Relaxed surfaces of Cr3CoNiSiC (F-43m)

Miller indices refer to the conventional cell with roughly a = 10.6 Å. A slab's termination, or an adsorbate's site, needn't be the most stable one. Unless it was free, the lattice is the bulk crystal's, which may come from another functional.

A (111) slab (8 C, 8 Co, 24 Cr, 8 Ni and 8 Si atoms, net moment 3.1 μB), relaxed in r2SCAN with the first 21 atoms held:
56
Lattice="7.5285 0 0 -3.7642 6.5199 0 0 0 25.2134" pbc="T T F"
Cr -1.497 3.482 11.041
Cr 1.497 3.482 11.041
Cr 0 6.075 11.041
C 0 2.21 11.508
Si 3.764 2.173 11.505
C -1.85 5.415 11.508
C 1.85 5.415 11.508
Cr 1.47 0.848 11.926
Cr 6.059 0.848 11.926
Cr 3.764 4.823 11.926
Ni 3.764 0.722 13.287
Ni 2.508 2.899 13.287
Ni 5.021 2.899 13.287
Cr 0 2.618 13.486
Cr -1.497 5.211 13.486
Cr 1.497 5.211 13.486
Co 0 0 13.826
C 0 4.347 14.529
Si 1.89 1.091 14.565
Si 5.638 1.091 14.565
Si 3.764 4.337 14.565
Ni 0 2.923 7.201
Ni -1.233 5.058 7.201
Ni 1.233 5.058 7.201
Cr 1.482 0.855 7.397
Cr 6.047 0.855 7.397
Cr 3.764 4.809 7.397
Co 3.764 2.173 7.525
C 0 0 8.396
Si -1.87 3.267 8.433
Si 1.87 3.267 8.433
Si 0 6.506 8.433
Ni 0 4.347 9.235
Cr 0 1.713 9.543
Cr -2.281 5.664 9.543
Cr 2.281 5.664 9.543
Co 2.534 1.463 9.697
Co 4.995 1.463 9.697
Co 3.764 3.594 9.697
Ni 3.764 2.173 15.376
Cr -1.435 3.518 15.665
Cr 1.435 3.518 15.665
Cr 0 6.004 15.665
Co 0 1.421 15.854
Co -2.534 5.809 15.854
Co 2.534 5.809 15.854
Cr 2.273 1.312 17.231
Cr 5.255 1.312 17.231
Cr 3.764 3.895 17.231
Si 0 0 17.793
C 3.764 0.055 17.755
C 1.93 3.232 17.755
C 5.598 3.232 17.755
Cr 0 2.652 17.914
Cr -1.468 5.194 17.914
Cr 1.468 5.194 17.914

A (110) slab (12 C, 12 Co, 36 Cr, 12 Ni and 12 Si atoms, net moment 0.7 μB), relaxed in r2SCAN with the first 28 atoms held:
84
Lattice="7.5285 0 0 0 10.6469 0 0 0 24.3397" pbc="T T F"
Co 0 8.857 10.904
Ni 3.764 9.758 10.928
Cr 2.295 5.323 11.141
Cr 5.234 5.323 11.141
Cr 1.497 2.662 11.168
Cr 6.031 2.662 11.168
Si 3.764 1.325 11.545
C 0 1.353 11.521
Si 0 6.649 11.561
C 3.764 6.677 11.585
Cr 2.267 7.985 11.938
Cr 5.261 7.985 11.938
Cr 1.47 0 11.966
Cr 6.059 0 11.966
Co 3.764 3.534 12.202
Ni 0 4.435 12.179
Co 2.531 1.79 13.435
Co 4.997 1.79 13.435
Cr 0 2.078 13.435
Si 1.874 3.998 13.435
Si 5.654 3.998 13.435
Cr 3.764 5.868 13.435
Ni 1.256 6.212 13.435
Ni 6.272 6.212 13.435
Cr 0 8.569 13.435
C 1.914 9.293 13.435
C 5.614 9.293 13.435
Cr 3.764 10.103 13.435
Co 3.764 3.583 7.138
Ni 0 4.474 7.189
Cr 1.437 0.108 7.488
Cr 6.092 0.108 7.488
Cr 2.302 7.859 7.505
Cr 5.226 7.859 7.505
C 0 1.493 7.62
C 3.764 6.489 7.675
Si 3.764 1.398 7.76
Si 0 6.607 7.758
Cr 1.465 2.708 8.219
Cr 6.064 2.708 8.219
Cr 2.295 5.28 8.246
Cr 5.233 5.28 8.246
Co 0 8.839 8.327
Ni 3.764 9.792 8.324
Cr 0 0.529 9.664
Ni 2.52 0.88 9.67
Ni 5.009 0.88 9.67
Cr 3.764 3.252 9.665
C 1.869 3.982 9.713
C 5.66 3.982 9.713
Cr 0 4.778 9.676
Co 1.228 7.08 9.673
Co 6.301 7.08 9.673
Cr 3.764 7.381 9.683
Si 1.877 9.291 9.661
Si 5.652 9.291 9.661
Co 3.764 3.577 14.688
Ni 0 4.426 14.708
Cr 2.28 7.975 14.889
Cr 5.248 7.975 14.889
Cr 1.459 10.626 14.892
Cr 6.069 10.626 14.892
Si 3.764 1.348 15.316
C 0 1.359 15.329
C 3.764 6.639 15.292
Si 0 6.657 15.326
Cr 1.51 2.638 15.707
Cr 6.018 2.638 15.707
Cr 2.284 5.34 15.72
Cr 5.244 5.34 15.72
Co 0 8.832 15.992
Ni 3.764 9.76 15.961
Cr 0 0.502 17.114
C 1.997 4.117 17.081
C 5.531 4.117 17.081
Cr 0 4.703 17.149
Cr 3.764 7.482 17.082
Ni 2.526 0.853 17.177
Ni 5.003 0.853 17.177
Cr 3.764 3.265 17.173
Si 1.888 9.273 17.154
Si 5.641 9.273 17.154
Co 1.252 7.034 17.255
Co 6.277 7.034 17.255

A (311) slab (16 C, 16 Co, 48 Cr, 16 Ni and 16 Si atoms, net moment 9.2 μB), relaxed in r2SCAN with the first 48 atoms held:
112
Lattice="7.5285 0 0 -3.7642 12.4846 0 0 0 28.0651" pbc="T T F"
Ni 0 9.837 11.422
Cr -1.497 5.894 11.523
Cr 1.497 5.894 11.523
Co 3.764 9.432 12.227
Cr 0 12.252 12.18
Cr 1.47 1.329 12.314
Cr 6.059 1.329 12.314
Ni 2.508 3.784 12.489
Ni 5.021 3.784 12.489
Cr 0 3.637 12.8
C 0 5.656 12.857
Si 3.764 5.665 12.893
C -1.85 11.907 12.912
C 1.85 11.907 12.912
Cr 0 7.696 13.018
Co 2.531 7.573 13.279
Co 4.997 7.573 13.279
Cr -1.497 9.995 13.457
Cr 1.497 9.995 13.457
Ni 3.764 1.89 13.56
Cr 3.764 11.598 13.567
Cr -1.47 5.48 14.271
Cr 1.47 5.48 14.271
Co 0 1.526 14.386
Si 1.89 2.84 14.491
Si 5.638 2.84 14.491
C 0 9.118 14.489
Si 3.764 9.085 14.505
Ni 3.764 4.163 14.632
Cr 2.267 0.219 14.733
Cr 5.261 0.219 14.733
Co 0 3.757 15.437
Cr 3.764 6.578 15.39
Cr -1.47 8.139 15.524
Cr 1.47 8.139 15.524
Ni -2.508 10.593 15.699
Ni 2.508 10.593 15.699
Cr 0 10.447 16.01
C 1.914 6.233 16.122
C 5.614 6.233 16.122
C 0 12.465 16.067
Si 3.764 12.475 16.103
Cr 3.764 2.021 16.228
Co 1.233 1.898 16.489
Co 6.295 1.898 16.489
Cr 2.267 4.321 16.667
Cr 5.261 4.321 16.667
Cr 0 5.924 16.777
Ni 0 0.725 7.22
Co 3.764 0.297 7.93
Cr 2.191 4.252 7.95
Cr 5.338 4.252 7.95
Si 1.86 1.674 8.053
Si 5.669 1.674 8.053
Ni 0 3.015 8.134
Cr -2.279 11.558 8.38
Cr 2.279 11.558 8.38
Co 3.764 2.646 8.892
Cr 0 5.392 9.081
Cr 2.214 7.066 9.146
Cr 5.314 7.066 9.146
Ni -1.256 9.438 9.293
Ni 1.256 9.438 9.293
Cr 3.764 9.327 9.635
C 1.926 5.124 9.69
C 5.602 5.124 9.69
Si 0 11.342 9.706
C 3.764 11.325 9.677
Cr 0 0.897 9.827
Co 2.519 0.767 10.064
Co 5.009 0.767 10.064
Cr 1.501 3.161 10.248
Cr 6.028 3.161 10.248
Cr 3.764 4.791 10.349
Ni 0 7.601 10.3
Co 3.764 7.196 11.124
Cr -2.275 11.158 11.083
Cr 2.275 11.158 11.083
Si 3.764 2.27 11.244
C 0 2.295 11.286
Si -1.871 8.522 11.312
Si 1.871 8.522 11.312
Ni 3.764 8.693 16.771
Cr -1.487 12.293 17.45
Cr 1.487 12.293 17.45
Co 0 8.351 17.581
C 3.764 3.407 17.686
Si -1.877 9.63 17.684
Si 1.877 9.63 17.684
Si 0 3.391 17.772
Ni 3.764 10.992 17.915
Cr 2.213 6.997 17.988
Cr 5.315 6.997 17.988
Cr 0 0.945 18.605
Co 0 10.596 18.578
Cr 2.254 2.515 18.682
Cr 5.274 2.515 18.682
Ni -1.246 4.874 18.92
Ni 1.246 4.874 18.92
Cr 3.764 4.891 18.993
C 3.764 6.803 19.08
Si 0 6.766 19.253
Cr 3.764 8.813 19.29
C 1.854 0.697 19.354
C 5.675 0.697 19.354
Cr 3.764 0.297 19.781
Co -1.176 8.794 19.768
Co 1.176 8.794 19.768
Cr -2.14 11.287 19.788
Cr 2.14 11.287 19.788
C 3.764 10.541 20.174
Si 0 10.575 20.866

A (100) slab (8 C, 8 Co, 24 Cr, 8 Ni and 8 Si atoms, net moment 7.4 μB), relaxed in r2SCAN:
56
Lattice="7.5285 0 0 0 7.5285 0 0 0 24.9269" pbc="T T F"
Cr 1.6 1.394 7.365
Cr 5.929 6.135 7.365
Ni 3.732 2.525 8.046
Ni 3.796 5.004 8.046
Cr 3.764 0 8.058
C 5.764 0.179 8.473
Si 1.916 3.763 8.499
Si 5.613 3.765 8.499
C 1.765 7.35 8.473
Co 7.514 2.493 8.826
Co 0.014 5.036 8.826
Cr 0 0 9.255
Cr 5.267 1.531 9.812
Cr 2.261 5.997 9.812
Cr 2.239 1.506 9.869
Cr 5.289 6.022 9.869
Cr 3.764 3.764 10.466
Co 1.252 3.758 10.673
Co 6.277 3.77 10.673
C 3.782 1.886 11.147
Si 7.514 1.906 11.116
Si 0.015 5.622 11.116
C 3.747 5.642 11.147
Ni 1.247 0 11.582
Ni 6.281 0 11.582
Cr 3.764 0 11.88
Cr 2.311 2.295 12.468
Cr 5.233 2.311 12.459
Cr 2.295 5.218 12.459
Cr 5.218 5.233 12.468
Cr 0 3.764 13.046
Ni 0 1.247 13.345
Ni 0 6.281 13.345
Si 1.906 0.015 13.811
C 1.886 3.747 13.779
C 5.642 3.782 13.779
Si 5.622 7.514 13.811
Co 3.77 1.252 14.254
Co 3.758 6.277 14.254
Cr 3.764 3.764 14.461
Cr 6.022 2.239 15.058
Cr 1.531 2.261 15.115
Cr 1.506 5.289 15.058
Cr 5.997 5.267 15.115
Cr 0 0 15.672
Co 2.493 0.014 16.101
Co 5.036 7.514 16.101
Si 3.765 1.916 16.428
Si 3.763 5.613 16.428
C 0.179 1.765 16.454
C 7.35 5.764 16.454
Ni 5.004 3.732 16.881
Cr 0 3.764 16.869
Ni 2.525 3.796 16.881
Cr 6.135 1.6 17.562
Cr 1.394 5.929 17.562
